Relaxed structures: P63/mmc Ru(10-10) on I-42d ZnCN2(110)

6 cells of Ru(10-10) on 2 of ZnCN2(110), with [1-210] along [001]; the film is strained by +0.9% and −4.0% in the plane and +1.1% along its normal. The learned potential PET-MAD placed the film on the substrate, for up to three pairs of terminations. DFT then relaxed up to 6 Å on each side of the interface, with the rest of the substrate held and the rest of the film rigid, and the same atoms of each slab alone.

The interface (C24N48Ru60Zn24), relaxed in r2SCAN+rVV10:
156
Lattice="5.4492 0 0 0 12.2934 0 0 0 43.2" pbc="T T F"
N 3.701 1.43 7.28
N 0.976 7.576 7.28
C 4.797 1.826 7.508
C 2.072 7.973 7.508
N 0.507 2.255 7.716
N 3.232 8.402 7.716
N 4.515 5.273 8.032
N 1.791 11.42 8.032
Zn 0.602 4.112 8.096
Zn 3.327 10.259 8.096
Zn 2.042 1.153 8.155
Zn 4.766 7.299 8.155
C 3.394 4.938 8.385
C 0.67 11.084 8.385
N 2.289 4.678 8.822
N 5.013 10.825 8.822
N 2.243 1.418 10.21
N 4.968 7.565 10.21
C 3.361 1.137 10.605
C 0.636 7.284 10.605
Zn 2.045 4.971 10.805
Zn 4.769 11.118 10.805
N 4.482 0.795 10.959
N 1.757 6.941 10.959
N 0.428 3.847 11.054
N 3.153 9.993 11.054
Zn 0.665 1.841 11.298
Zn 3.389 7.987 11.298
C 4.77 4.223 11.415
C 2.046 10.37 11.415
N 3.667 4.548 11.818
N 0.943 10.694 11.818
N 0.929 1.615 13.286
N 3.653 7.761 13.286
C 2.043 1.948 13.671
C 4.768 8.095 13.671
Zn 3.406 4.331 13.803
Zn 0.681 10.477 13.803
N 3.158 2.333 14.005
N 0.433 8.48 14.005
N 1.796 5.407 14.16
N 4.52 11.553 14.16
Zn 4.768 1.258 14.361
Zn 2.043 7.404 14.361
C 0.681 5.022 14.494
C 3.406 11.168 14.494
N 5.016 4.688 14.879
N 2.291 10.835 14.879
N 5.016 1.459 16.359
N 2.291 7.606 16.359
C 0.681 1.125 16.744
C 3.406 7.272 16.744
Zn 4.768 4.889 16.876
Zn 2.043 11.036 16.876
N 1.796 0.74 17.078
N 4.52 6.887 17.078
N 3.158 3.813 17.233
N 0.433 9.96 17.233
Zn 3.406 1.816 17.435
Zn 0.681 7.963 17.435
C 2.043 4.198 17.567
C 4.768 10.345 17.567
N 0.929 4.532 17.952
N 3.653 10.679 17.952
N 3.654 1.565 19.429
N 0.956 7.794 19.453
C 4.758 1.887 19.846
C 2.077 8.114 19.827
Zn 0.631 4.247 19.884
Zn 3.402 10.496 19.956
N 0.409 2.273 20.226
N 4.536 5.407 20.197
N 3.198 8.492 20.151
N 1.787 11.545 20.436
C 3.421 4.982 20.45
Zn 2.071 1.266 20.595
Zn 4.792 7.404 20.559
C 0.657 11.197 20.749
N 2.313 4.592 20.791
N 4.969 10.906 21.111
N 2.582 1.621 22.496
N 5.182 7.345 22.534
Zn 2.184 4.944 22.7
C 0.929 7.167 22.762
N 2.108 6.91 22.942
C 3.426 0.96 23.096
Zn 4.794 10.803 23.113
N 0.709 4.119 23.694
N 4.237 0.322 23.774
N 3.704 4.347 23.752
C 4.923 4.277 23.752
N 3.372 9.6 23.77
C 2.142 9.781 23.855
N 0.924 9.921 23.875
Zn 3.808 7.334 23.996
Zn 1.621 2.338 24.164
Ru 3.571 0.795 25.822
Ru 0.827 4.897 25.81
Ru 3.551 4.956 25.809
Ru 0.799 9.066 25.832
Ru 0.807 0.78 25.948
Ru 3.529 9.065 25.86
Ru 2.15 6.978 26.634
Ru 4.925 6.99 26.611
Ru 4.893 2.844 26.676
Ru 2.22 2.862 26.664
Ru 2.19 11.099 26.707
Ru 4.896 11.087 26.712
Ru 2.18 4.935 28.138
Ru 4.908 4.939 28.149
Ru 2.181 0.833 28.203
Ru 4.898 0.826 28.248
Ru 2.17 9.015 28.185
Ru 4.905 9.006 28.174
Ru 0.824 6.969 28.944
Ru 3.537 6.971 28.947
Ru 0.817 2.896 28.953
Ru 3.54 2.896 28.956
Ru 0.812 11.062 28.974
Ru 3.536 11.062 28.977
Ru 0.816 4.924 30.543
Ru 3.542 4.926 30.541
Ru 3.541 9.02 30.546
Ru 0.812 0.833 30.555
Ru 3.541 0.833 30.552
Ru 0.815 9.018 30.553
Ru 2.178 2.877 31.344
Ru 4.902 2.877 31.344
Ru 2.178 6.974 31.344
Ru 4.902 6.974 31.344
Ru 2.178 11.072 31.344
Ru 4.902 11.072 31.344
Ru 2.179 0.827 32.927
Ru 4.904 0.827 32.927
Ru 2.179 4.924 32.927
Ru 4.904 4.924 32.927
Ru 2.179 9.022 32.927
Ru 4.904 9.022 32.927
Ru 0.817 2.875 33.708
Ru 3.541 2.875 33.708
Ru 0.817 6.973 33.708
Ru 3.541 6.973 33.708
Ru 0.817 11.07 33.708
Ru 3.541 11.07 33.708
Ru 0.82 0.824 35.249
Ru 3.545 0.824 35.249
Ru 0.82 4.922 35.249
Ru 3.545 4.922 35.249
Ru 0.82 9.02 35.249
Ru 3.545 9.02 35.249
Ru 2.182 2.873 35.951
Ru 4.906 2.873 35.951
Ru 2.182 6.97 35.951
Ru 4.906 6.97 35.951
Ru 2.182 11.068 35.951
Ru 4.906 11.068 35.951

The strained slab of P63/mmc Ru(10-10) alone (Ru60), relaxed in r2SCAN+rVV10:
60
Lattice="5.4492 0 0 0 12.2934 0 0 0 23.04" pbc="T T F"
Ru 0.827 0.817 6.453
Ru 3.551 0.817 6.453
Ru 0.827 4.915 6.453
Ru 3.551 4.915 6.453
Ru 0.827 9.013 6.453
Ru 3.551 9.013 6.453
Ru 2.189 2.866 7.205
Ru 4.914 2.866 7.205
Ru 2.189 6.964 7.205
Ru 4.914 6.964 7.205
Ru 2.189 11.061 7.205
Ru 4.914 11.061 7.205
Ru 2.19 0.817 8.75
Ru 4.914 0.817 8.75
Ru 2.19 4.915 8.75
Ru 4.914 4.915 8.75
Ru 2.19 9.013 8.75
Ru 4.914 9.013 8.75
Ru 0.827 2.866 9.533
Ru 3.552 2.866 9.533
Ru 0.827 6.963 9.533
Ru 3.552 6.963 9.533
Ru 0.827 11.061 9.533
Ru 3.552 11.061 9.533
Ru 0.827 0.817 11.116
Ru 3.552 0.817 11.116
Ru 0.827 4.915 11.116
Ru 3.552 4.915 11.116
Ru 0.827 9.012 11.116
Ru 3.552 9.012 11.116
Ru 2.189 2.866 11.909
Ru 4.913 2.866 11.909
Ru 2.189 6.964 11.909
Ru 4.913 6.964 11.909
Ru 2.189 11.062 11.909
Ru 4.913 11.062 11.909
Ru 2.19 0.816 13.492
Ru 4.915 0.816 13.492
Ru 2.19 4.914 13.492
Ru 4.915 4.914 13.492
Ru 2.19 9.012 13.492
Ru 4.915 9.012 13.492
Ru 0.828 2.864 14.272
Ru 3.552 2.864 14.272
Ru 0.828 6.962 14.272
Ru 3.552 6.962 14.272
Ru 0.828 11.06 14.272
Ru 3.552 11.06 14.272
Ru 0.832 0.813 15.813
Ru 3.556 0.813 15.813
Ru 0.832 4.911 15.813
Ru 3.556 4.911 15.813
Ru 0.832 9.009 15.813
Ru 3.556 9.009 15.813
Ru 2.193 2.862 16.516
Ru 4.918 2.862 16.516
Ru 2.193 6.96 16.516
Ru 4.918 6.96 16.516
Ru 2.193 11.057 16.516
Ru 4.918 11.057 16.516
